Relaxed crystal structures

ZnInAsSe (Pmn21), relaxed in HSE06:
{"group": "Pmn2_1", "cell": {"a": 4.202, "b": 8.369, "c": 5.886}, "sites": [["Zn", "2a", 0, 0.1221, 0], ["In", "2a", 0, 0.622, -0.0026], ["As", "2a", 0, 0.3594, 0.7568], ["Se", "2a", 0, 0.8857, 0.7391]]}

Li3Zn2SbO6 (C2/m), relaxed in HSE06:
{"group": "C2/m", "cell": {"a": 5.247, "b": 9.042, "c": 5.189, "beta": 110.15}, "sites": [["Li", "2a", 0, 0, 0], ["Li", "4g", 0, 0.3314, 0], ["Zn", "4h", 0, 0.1666, 0.5], ["Sb", "2d", 0, 0.5, 0.5], ["O", "4i", 0.2639, 0, 0.7269], ["O", "8j", 0.2336, 0.3433, 0.734]]}
